Relaxed structures from a DFT study of these cases:
- an O dangling bond (backed by two Hf) near the interface of amorphous HfO2 on monolayer WS2
- an O dangling bond (backed by two Hf) with Cl in place of the O near the interface of amorphous HfO2 on monolayer WS2

They can include metastable forms and reference structures, such as a clean host or a free molecule. Learned potentials proposed many of the starting structures, and made any amorphous part.

A periodic cell (H7Hf46O96S32W16, charge -1), relaxed in r2SCAN+rVV10:
197
Lattice="12.6808 0 0 0 10.9819 0 0 0 19.6542" pbc="T T T"
S 1.36 1.418 1.516
S 4.51 1.424 1.519
S 7.68 1.418 1.488
S 10.875 1.423 1.511
S 9.285 4.147 1.476
S 12.464 4.149 1.5
S 2.934 4.158 1.539
S 6.093 4.157 1.502
S 1.367 6.904 1.495
S 4.504 6.92 1.527
S 7.682 6.905 1.477
S 10.872 6.891 1.46
S 2.951 9.668 1.505
S 6.099 9.666 1.517
S 9.284 9.677 1.491
S 12.472 9.663 1.468
W 7.694 3.252 3.049
W 9.276 5.987 3.026
W 12.455 5.99 3.049
W 7.689 8.735 3.045
W 10.884 8.729 3.017
W 2.933 0.505 3.089
W 6.104 0.507 3.076
W 9.271 0.511 3.053
W 12.455 0.49 3.067
W 1.352 3.241 3.096
W 4.524 3.248 3.09
W 10.866 3.256 3.068
W 2.938 5.993 3.088
W 6.107 5.995 3.061
W 1.361 8.736 3.051
W 4.525 8.745 3.083
S 1.332 1.4 4.644
S 7.691 1.428 4.626
S 10.846 1.411 4.626
S 6.124 4.172 4.629
S 9.273 4.176 4.616
S 12.443 4.18 4.636
S 1.347 6.912 4.631
S 4.536 6.909 4.642
S 7.705 6.909 4.605
S 10.85 6.904 4.58
S 2.931 9.646 4.641
S 9.294 9.628 4.567
S 12.454 9.626 4.597
S 6.124 9.652 4.641
S 4.524 1.416 4.654
S 2.945 4.165 4.663
H 9.007 10.096 6.702
H 11.199 7.427 7.027
O 2.471 2.043 7.247
H 8.994 3.413 7.183
O 12.034 2.57 7.348
O 11.86 10.65 7.277
H 6.272 5.426 7.444
O 12.09 7.505 7.389
O 9.116 10.783 7.369
Hf 10.693 1.192 7.573
O 1.564 4.762 7.632
O 6.695 6.294 7.561
O 3.614 6.61 7.647
O 5.301 3.868 7.805
O 4.281 9.785 7.83
O 8.915 2.804 7.938
O 1.877 9.773 7.975
Hf 3.074 0.516 8.337
O 5.144 1.085 8.276
Hf 3.567 4.716 8.297
Hf 1.013 2.852 8.366
O 10.973 4.977 8.363
Hf 12.622 9.28 8.427
O 7.543 8.959 8.498
Hf 0.068 5.811 8.595
Hf 6.566 2.586 8.684
Hf 3.225 8.213 8.651
Hf 5.953 10.193 8.864
O 1.263 7.508 9.072
O 7.472 0.667 9.263
O 1.01 1.106 9.314
Hf 7.179 7.019 9.287
O 10.678 8.839 9.433
Hf 9.071 10.046 9.431
O 10.443 0.713 9.464
O 9.092 6.427 9.455
O 2.946 3.191 9.607
O 7.442 4.411 9.581
Hf 9.576 4.394 9.647
O 5.273 8.075 9.584
O 0.545 4.25 9.917
O 3.688 5.538 10.177
O 3.141 0.174 10.335
O 0.417 9.699 10.375
O 5.918 2.533 10.542
O 12.162 6.537 10.473
O 11.09 3.185 10.61
O 3.029 8.28 10.773
O 5.764 10.557 10.794
O 8.416 8.528 10.875
O 8.527 2.648 11.016
Hf 10.191 7.345 10.986
O 6.476 6.222 11.124
Hf 1.139 0.522 11.215
Hf 0.848 7.934 11.204
Hf 4.591 6.964 11.322
O 8.851 10.923 11.333
Hf 10.28 1.563 11.354
O 10.228 5.33 11.415
Hf 7.075 1.06 11.452
Hf 2.941 3.981 11.484
Hf 6.821 4.156 11.594
Hf 12.176 4.662 11.676
Hf 4.01 10.181 11.879
O 1.499 5.405 11.986
O 1.784 2.29 12.117
O 12.019 0.756 12.219
O 11.617 8.258 12.162
O 4.872 4.241 12.305
O 5.199 8.596 12.505
O 2.045 10.232 12.505
Hf 8.242 9.286 12.791
O 4.532 0.635 13.049
O 9.266 7.388 13.022
O 6.849 2.431 13.06
O 8.172 4.671 13.072
O 3.738 6.541 13.149
O 1.501 7.873 13.051
O 7.117 10.87 13.197
O 9.783 1.704 13.326
O 12.298 3.556 13.391
O 9.932 9.83 13.552
O 2.786 4.013 13.713
O 12.181 6.133 13.669
Hf 1.777 6.061 14.014
Hf 11.036 7.929 14.121
Hf 11.158 0.365 14.175
Hf 1.329 2.585 14.177
O 6.009 5.944 14.212
Hf 8.521 3.034 14.339
Hf 8.037 6.289 14.437
Hf 5.006 7.736 14.358
O 7.154 8.32 14.387
Hf 1.588 9.441 14.408
Hf 5.885 0.885 14.471
Hf 4.64 4.464 14.512
O 12.24 9.595 14.564
O 1.725 0.534 14.694
O 3.539 9.083 14.854
O 4.774 2.478 15.15
Hf 11.559 4.77 15.217
O 9.988 6.152 15.15
O 0.945 4.55 15.343
O 12.445 1.747 15.383
O 1.332 7.523 15.393
O 10.182 3.253 15.5
O 3.428 5.851 15.492
O 7.508 1.784 15.56
O 7.824 4.538 15.584
O 5.685 10.283 15.665
O 10.178 0.536 15.849
O 9.969 8.696 15.896
O 2.279 2.59 16.14
O 11.97 6.518 16.446
O 7.842 6.987 16.444
O 5.224 7.788 16.387
O 5.247 4.482 16.609
Hf 7.05 8.9 16.596
Hf 1.284 0.708 16.748
O 1.628 9.651 16.667
Hf 3.869 9.49 16.873
Hf 11.215 2.072 17.085
Hf 4.254 2.466 17.125
O 11.854 4.054 17.175
Hf 10.11 7.038 17.178
O 8.085 10.498 17.155
O 3.329 0.515 17.328
Hf 1.234 3.969 17.322
Hf 0.8 7.695 17.274
O 12.069 0.109 17.443
Hf 10.27 10.129 17.373
Hf 7.742 1.527 17.529
Hf 7.385 5.091 17.477
Hf 3.837 5.96 17.466
O 3.07 7.894 17.838
O 5.785 1.487 17.928
O 1.633 5.903 17.875
O 11.613 8.436 17.989
O 0.563 2.193 18.056
O 3.257 3.983 18.107
O 9.733 1.257 18.231
O 7.734 3.36 18.244
O 9.15 5.684 18.23
O 5.628 9.473 18.154
O 8.957 8.518 18.293
O 5.728 6.075 18.524
H 5.796 10.383 18.458
H 5.876 6.876 19.041
H 8.848 8.249 19.21

A periodic cell (H7Hf46O96S32W16, net moment 1 μB), relaxed in r2SCAN+rVV10:
197
Lattice="12.6808 0 0 0 10.9819 0 0 0 19.6542" pbc="T T T"
S 1.35 1.494 1.51
S 4.499 1.5 1.515
S 7.667 1.494 1.484
S 10.864 1.5 1.507
S 2.924 4.235 1.535
S 6.083 4.232 1.502
S 9.275 4.225 1.479
S 12.453 4.223 1.498
S 1.356 6.977 1.49
S 4.492 7 1.527
S 7.665 6.981 1.476
S 10.858 6.962 1.456
S 2.941 9.744 1.501
S 6.085 9.745 1.518
S 12.462 9.739 1.459
S 9.27 9.752 1.479
W 9.259 0.586 3.045
W 7.683 3.327 3.047
W 9.261 6.064 3.027
W 12.444 6.064 3.045
W 1.35 8.811 3.044
W 7.677 8.811 3.039
W 10.872 8.805 3.005
W 2.922 0.581 3.084
W 6.092 0.585 3.074
W 12.444 0.565 3.058
W 1.341 3.316 3.091
W 4.513 3.323 3.086
W 10.856 3.33 3.067
W 2.926 6.069 3.084
W 6.094 6.071 3.06
W 4.512 8.823 3.082
S 1.319 1.475 4.637
S 7.682 1.502 4.623
S 10.835 1.479 4.622
S 6.111 4.247 4.627
S 9.262 4.251 4.615
S 12.432 4.254 4.634
S 1.336 6.988 4.626
S 4.523 6.987 4.641
S 7.69 6.988 4.604
S 10.839 6.984 4.574
S 2.917 9.723 4.638
S 6.113 9.729 4.638
S 9.284 9.702 4.556
S 12.441 9.699 4.586
S 4.511 1.492 4.651
S 2.934 4.24 4.658
H 8.998 10.079 6.705
H 11.238 7.402 7
O 2.477 1.997 7.243
H 9.001 3.379 7.178
O 11.872 10.624 7.29
O 12.045 2.544 7.352
H 6.284 5.39 7.43
O 12.118 7.476 7.391
O 9.124 10.759 7.377
Hf 10.703 1.168 7.572
O 1.577 4.726 7.629
O 6.697 6.263 7.559
O 3.628 6.585 7.635
O 5.313 3.836 7.794
O 4.292 9.747 7.84
O 8.928 2.779 7.939
O 1.89 9.733 7.986
Hf 3.083 0.477 8.338
O 5.152 1.051 8.277
Hf 3.581 4.693 8.279
Hf 1.03 2.815 8.358
O 10.996 4.945 8.368
Hf 12.634 9.251 8.431
O 7.549 8.931 8.498
Hf 0.088 5.781 8.587
Hf 6.57 2.552 8.676
Hf 3.242 8.173 8.66
Hf 5.962 10.164 8.868
O 1.285 7.467 9.086
O 7.481 0.639 9.273
O 1.023 1.073 9.316
Hf 7.183 6.994 9.276
O 9.096 6.392 9.443
O 10.684 8.807 9.433
Hf 9.079 10.019 9.431
O 10.448 0.685 9.467
O 2.969 3.161 9.593
O 7.451 4.37 9.577
Hf 9.585 4.361 9.633
O 5.28 8.038 9.597
O 0.586 4.22 9.93
O 3.682 5.525 10.162
O 3.151 0.14 10.342
O 0.429 9.659 10.384
O 5.928 2.502 10.542
O 12.164 6.505 10.465
O 11.104 3.153 10.601
O 3.046 8.248 10.796
O 5.774 10.525 10.802
O 8.422 8.499 10.877
O 8.538 2.62 11.035
Hf 10.19 7.313 10.966
O 6.49 6.186 11.119
Hf 1.15 0.485 11.213
Hf 0.864 7.888 11.201
Hf 10.291 1.533 11.349
Hf 4.606 6.919 11.331
O 8.858 10.889 11.342
Hf 2.91 3.967 11.448
O 10.231 5.298 11.407
Hf 7.082 1.028 11.451
Hf 6.826 4.125 11.576
Hf 12.177 4.637 11.656
Hf 4.021 10.135 11.877
O 1.494 5.416 11.982
O 1.769 2.273 12.107
O 12.026 0.725 12.23
O 11.617 8.226 12.153
O 4.859 4.239 12.285
O 5.238 8.556 12.515
O 2.06 10.209 12.516
Hf 8.241 9.255 12.793
O 9.262 7.352 13.02
O 4.528 0.583 13.069
O 6.837 2.404 13.063
O 8.181 4.646 13.062
O 1.494 7.856 13.062
O 3.744 6.523 13.172
O 7.122 10.84 13.211
O 9.789 1.662 13.329
O 12.287 3.547 13.39
O 9.933 9.793 13.559
O 2.768 3.996 13.693
O 12.177 6.122 13.676
Hf 1.779 6.045 14.015
Hf 11.046 7.908 14.087
Hf 11.165 0.329 14.173
Hf 1.314 2.567 14.161
O 6.014 5.92 14.224
Hf 8.522 2.984 14.311
Hf 8.051 6.241 14.424
Hf 5.02 7.716 14.368
O 7.188 8.276 14.448
Hf 1.598 9.423 14.408
Hf 5.882 0.857 14.473
Hf 4.624 4.436 14.461
O 12.241 9.555 14.579
O 1.7 0.518 14.69
O 3.554 9.071 14.861
O 4.77 2.469 15.145
Hf 11.555 4.75 15.196
O 9.988 6.144 15.176
O 0.933 4.533 15.342
O 12.429 1.737 15.38
O 1.371 7.506 15.406
O 10.174 3.241 15.488
O 7.804 4.495 15.545
O 3.427 5.795 15.498
O 7.509 1.762 15.566
O 5.698 10.266 15.699
O 10.17 0.513 15.846
O 9.938 8.676 15.918
O 2.257 2.571 16.131
O 11.998 6.522 16.435
O 5.233 7.764 16.4
O 7.831 6.902 16.531
O 5.258 4.455 16.616
Hf 7.065 8.87 16.633
Hf 1.273 0.7 16.741
O 1.639 9.649 16.668
Hf 3.885 9.486 16.873
Hf 11.207 2.076 17.072
Hf 4.224 2.44 17.116
Hf 10.196 7.097 17.145
O 11.82 4.071 17.179
O 8.068 10.498 17.18
O 3.334 0.507 17.323
Hf 1.219 3.962 17.315
Hf 0.835 7.706 17.276
O 12.066 0.103 17.44
Hf 7.177 4.999 17.374
Hf 10.257 10.166 17.4
Hf 7.739 1.518 17.533
Hf 3.792 5.96 17.47
O 3.056 7.89 17.833
O 5.794 1.548 17.941
O 1.628 5.897 17.879
O 0.535 2.195 18.038
O 11.621 8.437 17.977
O 3.237 3.967 18.082
O 9.739 1.229 18.229
O 7.832 3.392 18.197
O 8.965 5.778 18.205
O 5.637 9.412 18.177
O 8.964 8.511 18.288
O 5.646 6.037 18.544
H 5.824 10.28 18.566
H 5.824 6.827 19.07
H 8.821 8.27 19.209

A periodic cell (H7Hf46O96S32W16, net moment 1 μB), relaxed in r2SCAN+rVV10:
197
Lattice="12.6808 0 0 0 10.9819 0 0 0 19.6542" pbc="T T T"
S 1.362 1.401 1.514
S 4.511 1.407 1.52
S 7.679 1.404 1.485
S 10.874 1.406 1.505
S 2.936 4.144 1.542
S 6.092 4.146 1.499
S 9.283 4.138 1.47
S 12.467 4.135 1.497
S 1.369 6.887 1.5
S 4.505 6.903 1.531
S 7.68 6.891 1.477
S 10.872 6.878 1.459
S 2.952 9.649 1.512
S 6.097 9.647 1.52
S 12.473 9.644 1.47
S 9.284 9.66 1.49
W 9.271 0.497 3.045
W 7.693 3.24 3.04
W 9.275 5.974 3.021
W 12.452 5.974 3.045
W 7.69 8.72 3.043
W 10.884 8.715 3.015
W 2.933 0.49 3.09
W 6.104 0.492 3.072
W 12.453 0.475 3.061
W 1.352 3.223 3.092
W 4.525 3.232 3.088
W 10.864 3.242 3.056
W 2.939 5.977 3.09
W 6.107 5.98 3.06
W 1.359 8.718 3.054
W 4.524 8.727 3.086
S 1.332 1.386 4.638
S 4.526 1.401 4.649
S 7.695 1.415 4.616
S 10.847 1.399 4.614
S 6.127 4.156 4.623
S 9.274 4.162 4.605
S 12.439 4.161 4.625
S 1.344 6.892 4.628
S 4.538 6.891 4.642
S 7.707 6.894 4.601
S 10.85 6.889 4.575
S 2.931 9.629 4.639
S 6.126 9.638 4.637
S 9.295 9.618 4.563
S 12.45 9.614 4.592
S 2.944 4.145 4.657
H 9.033 10.089 6.72
H 11.142 7.424 7.116
O 2.46 2.034 7.221
H 9.018 3.42 7.195
O 12.038 2.567 7.32
O 11.851 10.644 7.258
H 6.278 5.431 7.45
O 12.066 7.506 7.384
O 9.113 10.799 7.365
O 6.705 6.301 7.55
Hf 10.697 1.194 7.594
O 1.566 4.767 7.619
O 3.612 6.62 7.632
O 5.301 3.876 7.794
O 4.28 9.792 7.823
O 8.928 2.799 7.937
O 1.875 9.779 7.962
Hf 3.072 0.521 8.334
O 5.143 1.091 8.269
Hf 3.57 4.727 8.297
Hf 1.012 2.856 8.354
O 10.973 4.979 8.357
Hf 12.619 9.282 8.424
O 7.544 8.966 8.495
Hf 0.069 5.814 8.595
Hf 3.224 8.219 8.647
Hf 6.564 2.591 8.687
Hf 5.952 10.198 8.865
O 1.259 7.517 9.059
O 7.473 0.674 9.263
O 1.005 1.113 9.306
Hf 7.181 7.026 9.284
O 10.675 8.84 9.427
Hf 9.069 10.049 9.439
O 10.458 0.705 9.477
O 9.093 6.431 9.455
O 2.943 3.191 9.59
O 7.444 4.412 9.576
O 5.272 8.08 9.579
Hf 9.578 4.398 9.65
O 0.544 4.252 9.905
O 3.689 5.539 10.173
O 3.136 0.176 10.331
O 0.413 9.705 10.368
O 5.916 2.539 10.542
O 12.166 6.541 10.473
O 11.092 3.186 10.608
O 3.027 8.281 10.768
O 5.761 10.565 10.793
O 8.417 8.533 10.875
O 8.528 2.654 11.021
Hf 10.192 7.347 10.988
O 6.475 6.226 11.118
Hf 1.135 0.527 11.211
Hf 0.848 7.943 11.202
Hf 4.59 6.969 11.321
O 8.851 10.928 11.337
Hf 10.281 1.568 11.364
O 10.231 5.333 11.415
Hf 7.074 1.066 11.455
Hf 2.943 3.977 11.48
Hf 6.822 4.162 11.594
Hf 12.18 4.662 11.675
Hf 4.008 10.188 11.879
O 1.504 5.399 11.982
O 1.783 2.294 12.112
O 12.019 0.759 12.227
O 11.617 8.265 12.162
O 4.872 4.248 12.305
O 5.197 8.601 12.503
O 2.04 10.235 12.502
Hf 8.244 9.292 12.794
O 9.267 7.392 13.024
O 1.5 7.874 13.049
O 4.527 0.641 13.051
O 6.847 2.436 13.063
O 8.171 4.676 13.075
O 3.74 6.546 13.152
O 7.113 10.873 13.198
O 9.783 1.706 13.335
O 12.298 3.557 13.392
O 9.932 9.834 13.562
O 2.789 4.012 13.711
O 12.181 6.135 13.667
Hf 1.78 6.063 14.011
Hf 11.04 7.932 14.122
Hf 11.159 0.368 14.182
Hf 1.331 2.587 14.176
O 6.01 5.949 14.218
Hf 8.521 3.038 14.34
Hf 8.038 6.293 14.439
Hf 5.008 7.742 14.357
O 7.156 8.326 14.391
Hf 1.59 9.444 14.406
Hf 5.883 0.892 14.469
Hf 4.642 4.467 14.511
O 12.241 9.597 14.573
O 1.725 0.538 14.697
O 3.542 9.09 14.856
O 4.779 2.486 15.159
Hf 11.561 4.774 15.214
O 9.987 6.156 15.155
O 0.946 4.553 15.342
O 12.447 1.75 15.392
O 1.342 7.525 15.393
O 10.183 3.258 15.506
O 3.427 5.845 15.496
O 7.507 1.79 15.563
O 7.826 4.542 15.59
O 5.689 10.294 15.674
O 10.178 0.542 15.861
O 9.967 8.702 15.908
O 2.282 2.593 16.145
O 11.969 6.531 16.439
O 5.227 7.795 16.39
O 7.841 6.991 16.451
O 5.255 4.491 16.624
Hf 7.054 8.911 16.593
O 1.631 9.655 16.67
Hf 1.284 0.712 16.752
Hf 3.87 9.495 16.874
Hf 11.217 2.082 17.088
Hf 4.254 2.469 17.131
O 11.856 4.064 17.178
Hf 10.107 7.04 17.178
O 8.086 10.508 17.178
O 3.33 0.52 17.339
Hf 1.236 3.975 17.319
Hf 0.802 7.699 17.27
Hf 10.271 10.133 17.379
O 12.068 0.115 17.459
Hf 7.743 1.539 17.529
Hf 7.368 5.096 17.475
Hf 3.837 5.965 17.465
O 3.074 7.9 17.849
O 5.788 1.492 17.943
O 1.633 5.908 17.881
O 11.612 8.434 18.002
O 0.566 2.202 18.066
O 3.259 3.987 18.118
O 9.732 1.278 18.246
O 9.136 5.699 18.25
O 5.632 9.478 18.164
O 7.719 3.373 18.267
O 8.955 8.521 18.302
H 5.802 10.394 18.447
O 5.723 6.106 18.541
H 5.873 6.968 18.947
H 8.842 8.204 19.203

A periodic cell (H7Hf46O96S32W16, charge +1), relaxed in r2SCAN+rVV10:
197
Lattice="12.6808 0 0 0 10.9819 0 0 0 19.6542" pbc="T T T"
S 1.354 1.471 1.508
S 4.501 1.477 1.516
S 7.668 1.476 1.482
S 10.863 1.476 1.498
S 2.927 4.214 1.538
S 6.082 4.217 1.497
S 9.272 4.209 1.468
S 12.457 4.203 1.494
S 10.861 6.946 1.454
S 1.359 6.954 1.497
S 4.496 6.973 1.527
S 7.668 6.958 1.473
S 2.942 9.718 1.508
S 6.084 9.719 1.516
S 9.273 9.728 1.477
S 12.464 9.711 1.46
W 9.261 0.566 3.033
W 7.681 3.31 3.034
W 10.853 3.311 3.049
W 9.264 6.043 3.015
W 12.439 6.043 3.039
W 1.348 8.786 3.046
W 7.679 8.79 3.033
W 10.873 8.784 3.003
W 12.443 0.544 3.05
W 2.922 0.56 3.084
W 6.094 0.562 3.067
W 1.342 3.291 3.086
W 4.515 3.302 3.082
W 2.929 6.047 3.086
W 6.096 6.05 3.056
W 4.512 8.796 3.081
S 9.286 9.688 4.548
S 1.323 1.455 4.628
S 4.516 1.471 4.641
S 7.687 1.483 4.607
S 10.836 1.464 4.603
S 2.933 4.214 4.649
S 6.116 4.226 4.618
S 9.264 4.231 4.599
S 12.427 4.228 4.618
S 1.332 6.96 4.62
S 4.528 6.961 4.637
S 7.696 6.966 4.594
S 10.839 6.961 4.566
S 2.92 9.699 4.63
S 6.117 9.708 4.627
S 12.438 9.684 4.578
H 9.056 10.07 6.732
H 11.127 7.4 7.147
O 2.457 2.006 7.203
H 9.034 3.403 7.2
O 11.842 10.62 7.247
O 12.044 2.547 7.304
H 6.287 5.41 7.445
O 12.06 7.484 7.379
O 9.111 10.791 7.366
O 6.716 6.28 7.537
Hf 10.7 1.178 7.607
O 1.568 4.747 7.612
O 3.614 6.603 7.619
O 5.303 3.855 7.783
O 4.28 9.771 7.82
O 8.941 2.775 7.936
O 1.873 9.759 7.954
Hf 3.072 0.499 8.331
O 5.143 1.07 8.263
Hf 1.013 2.836 8.347
Hf 3.573 4.71 8.29
O 10.977 4.958 8.357
Hf 12.618 9.262 8.42
O 7.546 8.947 8.493
Hf 0.072 5.795 8.594
Hf 3.224 8.198 8.642
Hf 6.563 2.569 8.684
Hf 5.953 10.178 8.864
O 1.259 7.5 9.054
O 7.474 0.655 9.266
O 1.001 1.093 9.299
Hf 7.182 7.007 9.277
O 10.674 8.816 9.421
Hf 9.07 10.029 9.442
O 10.468 0.679 9.486
O 9.093 6.408 9.453
O 2.945 3.165 9.575
O 7.447 4.384 9.57
Hf 9.58 4.376 9.649
O 5.272 8.057 9.574
O 0.55 4.23 9.901
O 3.686 5.517 10.166
O 3.131 0.155 10.328
O 0.409 9.685 10.364
O 5.916 2.519 10.54
O 12.171 6.519 10.474
O 11.097 3.161 10.605
O 3.028 8.26 10.765
O 5.757 10.546 10.791
O 8.419 8.512 10.874
O 8.53 2.634 11.028
Hf 10.193 7.324 10.983
O 6.475 6.202 11.109
Hf 1.131 0.505 11.206
Hf 0.851 7.925 11.2
Hf 4.591 6.946 11.316
O 8.853 10.907 11.341
Hf 10.282 1.547 11.369
O 10.235 5.31 11.413
Hf 7.074 1.044 11.452
Hf 2.939 3.952 11.471
Hf 6.822 4.141 11.588
Hf 12.182 4.639 11.67
Hf 4.005 10.165 11.875
O 1.504 5.375 11.982
O 1.777 2.275 12.106
O 12.019 0.736 12.237
O 11.616 8.245 12.161
O 4.87 4.228 12.3
O 5.198 8.577 12.501
O 2.035 10.211 12.498
Hf 8.243 9.271 12.793
O 9.266 7.369 13.024
O 1.501 7.851 13.049
O 4.516 0.614 13.057
O 6.843 2.414 13.064
O 8.171 4.655 13.074
O 3.742 6.521 13.152
O 7.108 10.849 13.195
O 9.783 1.68 13.341
O 12.296 3.539 13.394
O 9.928 9.81 13.574
O 2.787 3.988 13.707
O 12.181 6.119 13.675
Hf 1.78 6.04 14.008
Hf 11.042 7.913 14.114
Hf 11.159 0.344 14.186
Hf 1.33 2.565 14.172
O 6.013 5.928 14.219
Hf 8.521 3.013 14.334
Hf 8.041 6.268 14.434
Hf 5.007 7.718 14.353
O 7.16 8.305 14.398
Hf 1.591 9.423 14.404
Hf 5.879 0.872 14.463
Hf 4.641 4.445 14.498
O 12.241 9.573 14.579
O 1.725 0.516 14.698
O 3.545 9.069 14.857
O 4.785 2.474 15.163
Hf 11.562 4.751 15.211
O 9.989 6.139 15.162
O 0.945 4.53 15.343
O 12.446 1.726 15.394
O 1.339 7.502 15.396
O 10.182 3.235 15.508
O 3.428 5.817 15.496
O 7.512 1.763 15.561
O 7.827 4.517 15.589
O 5.694 10.283 15.688
O 10.177 0.514 15.875
O 9.969 8.678 15.926
O 2.282 2.571 16.146
O 5.231 7.776 16.388
O 11.972 6.497 16.466
O 7.839 6.963 16.461
O 5.266 4.477 16.634
Hf 7.056 8.89 16.589
O 1.637 9.637 16.672
Hf 1.29 0.69 16.75
Hf 3.875 9.476 16.873
Hf 11.222 2.063 17.088
Hf 4.254 2.447 17.131
O 11.855 4.043 17.181
Hf 10.111 7.013 17.178
O 8.085 10.485 17.211
O 3.339 0.502 17.343
Hf 1.237 3.954 17.319
Hf 0.815 7.68 17.273
Hf 10.276 10.109 17.392
O 12.071 0.096 17.47
Hf 7.754 1.516 17.521
Hf 7.327 5.075 17.456
Hf 3.833 5.947 17.464
O 3.074 7.881 17.849
O 1.64 5.886 17.888
O 5.802 1.494 17.955
O 11.622 8.416 18.004
O 0.566 2.181 18.067
O 3.262 3.963 18.12
O 5.638 9.435 18.173
O 9.734 1.271 18.255
O 7.713 3.361 18.276
O 9.106 5.675 18.257
O 8.971 8.487 18.316
H 5.821 10.342 18.474
O 5.708 6.107 18.552
H 5.858 6.995 18.903
H 8.834 8.17 19.213

A periodic cell (H7Hf46O96S32W16, net moment 1 μB), relaxed in HSE06+D3(BJ):
197
Lattice="12.6808 0 0 0 10.9819 0 0 0 19.6542" pbc="T T T"
S 1.277 1.444 1.525
S 4.435 1.449 1.527
S 7.606 1.446 1.513
S 10.793 1.453 1.537
S 2.855 4.183 1.542
S 6.021 4.184 1.52
S 9.208 4.181 1.51
S 12.379 4.177 1.518
S 1.284 6.93 1.506
S 4.429 6.949 1.537
S 7.603 6.937 1.503
S 10.789 6.919 1.489
S 2.871 9.695 1.514
S 6.021 9.693 1.534
S 9.198 9.704 1.522
S 12.386 9.693 1.487
W 9.194 6.019 3.046
W 1.28 8.764 3.047
W 10.803 8.759 3.028
W 2.855 0.533 3.082
W 6.024 0.535 3.078
W 9.192 0.539 3.067
W 12.378 0.519 3.07
W 1.273 3.268 3.089
W 4.445 3.274 3.082
W 7.615 3.279 3.06
W 10.79 3.285 3.08
W 2.858 6.02 3.077
W 6.027 6.022 3.065
W 12.377 6.018 3.053
W 4.443 8.774 3.08
W 7.605 8.762 3.057
S 1.261 1.43 4.627
S 4.441 1.445 4.634
S 10.774 1.437 4.621
S 7.608 1.455 4.622
S 2.866 4.193 4.636
S 6.036 4.198 4.617
S 9.194 4.204 4.616
S 12.372 4.208 4.625
S 1.274 6.94 4.612
S 4.449 6.937 4.623
S 7.617 6.937 4.605
S 10.777 6.935 4.58
S 2.849 9.676 4.622
S 6.036 9.681 4.63
S 9.211 9.655 4.566
S 12.379 9.654 4.585
H 9.025 10.101 6.696
H 11.279 7.42 6.95
O 2.482 2.014 7.24
H 9.008 3.392 7.16
O 11.879 10.644 7.281
O 12.05 2.558 7.353
O 12.139 7.502 7.369
O 9.139 10.77 7.375
H 6.295 5.412 7.458
Hf 10.713 1.184 7.567
O 1.592 4.75 7.635
O 6.726 6.273 7.571
O 3.63 6.603 7.664
O 5.322 3.867 7.82
O 4.298 9.778 7.843
O 8.943 2.799 7.922
O 1.896 9.76 7.975
Hf 3.085 0.503 8.335
O 5.163 1.075 8.277
Hf 1.038 2.841 8.35
Hf 3.591 4.715 8.307
O 10.997 4.992 8.353
Hf 12.642 9.273 8.419
O 7.556 8.962 8.508
Hf 0.095 5.807 8.582
Hf 3.241 8.209 8.65
Hf 6.579 2.575 8.683
Hf 5.969 10.197 8.865
O 1.282 7.504 9.079
O 7.489 0.658 9.275
O 1.051 1.104 9.317
Hf 7.196 7.031 9.277
O 10.697 8.821 9.425
Hf 9.095 10.037 9.428
O 10.454 0.702 9.462
O 9.097 6.41 9.455
O 2.958 3.194 9.605
O 7.484 4.358 9.588
Hf 9.608 4.387 9.623
O 5.292 8.063 9.589
O 0.551 4.24 9.899
O 3.714 5.519 10.195
O 3.164 0.156 10.341
O 0.438 9.692 10.372
O 12.194 6.527 10.469
O 5.949 2.518 10.55
O 11.098 3.173 10.605
O 3.057 8.266 10.772
O 5.786 10.54 10.798
O 8.45 8.517 10.88
Hf 10.213 7.329 10.957
O 8.546 2.62 11.059
O 6.491 6.193 11.098
Hf 1.172 0.508 11.209
Hf 0.875 7.93 11.193
Hf 10.301 1.547 11.348
Hf 4.62 6.957 11.313
O 8.873 10.902 11.339
O 10.258 5.322 11.393
Hf 7.098 1.04 11.453
Hf 2.965 3.966 11.48
Hf 6.855 4.133 11.583
Hf 12.199 4.651 11.648
Hf 4.041 10.168 11.879
O 1.519 5.381 11.985
O 1.803 2.28 12.117
O 11.637 8.243 12.143
O 12.044 0.75 12.22
O 4.902 4.214 12.318
O 5.227 8.572 12.518
O 2.077 10.217 12.503
Hf 8.274 9.272 12.793
O 9.286 7.373 13.022
O 1.529 7.858 13.043
O 4.563 0.612 13.059
O 6.871 2.407 13.073
O 8.201 4.663 13.072
O 3.776 6.513 13.154
O 7.139 10.844 13.203
O 9.818 1.677 13.328
O 12.316 3.567 13.385
O 9.962 9.809 13.556
O 2.801 4.002 13.705
O 12.204 6.139 13.676
Hf 1.803 6.052 14.002
Hf 11.072 7.929 14.074
Hf 11.195 0.346 14.162
Hf 1.336 2.582 14.159
O 6.044 5.935 14.231
Hf 8.554 3 14.312
Hf 8.08 6.261 14.437
Hf 5.032 7.715 14.36
O 7.206 8.287 14.441
Hf 1.623 9.429 14.396
Hf 5.914 0.88 14.466
Hf 4.654 4.45 14.466
O 12.271 9.573 14.548
O 1.715 0.523 14.684
O 3.577 9.081 14.853
O 4.802 2.482 15.155
Hf 11.588 4.77 15.192
O 10.024 6.174 15.176
O 0.963 4.54 15.335
O 12.456 1.749 15.371
O 1.379 7.519 15.386
O 10.206 3.264 15.476
O 7.838 4.519 15.548
O 3.461 5.825 15.486
O 7.54 1.776 15.566
O 5.719 10.286 15.69
O 10.205 0.528 15.836
O 10.009 8.69 15.915
O 2.28 2.573 16.125
O 5.248 7.787 16.391
O 12.033 6.505 16.459
O 5.281 4.476 16.613
O 7.864 6.931 16.552
Hf 7.062 8.894 16.616
Hf 1.3 0.708 16.73
O 1.67 9.657 16.652
Hf 3.901 9.492 16.864
Hf 11.239 2.084 17.06
Hf 4.247 2.437 17.118
Hf 10.249 7.124 17.146
O 11.853 4.066 17.169
O 8.095 10.495 17.18
O 3.354 0.515 17.321
Hf 1.245 3.964 17.308
Hf 0.874 7.707 17.266
O 12.095 0.12 17.434
Hf 7.196 5.014 17.369
Hf 10.293 10.184 17.386
Hf 7.765 1.526 17.532
Hf 3.813 5.963 17.466
O 3.075 7.896 17.823
O 5.819 1.553 17.94
O 1.668 5.896 17.873
O 0.567 2.2 18.028
O 11.69 8.442 17.965
O 3.262 3.969 18.068
O 9.763 1.24 18.212
O 7.849 3.404 18.174
O 8.992 5.805 18.216
O 5.649 9.447 18.165
O 9.078 8.54 18.314
O 5.659 6.033 18.549
H 5.824 10.326 18.524
H 5.838 6.779 19.126
H 8.98 8.364 19.249
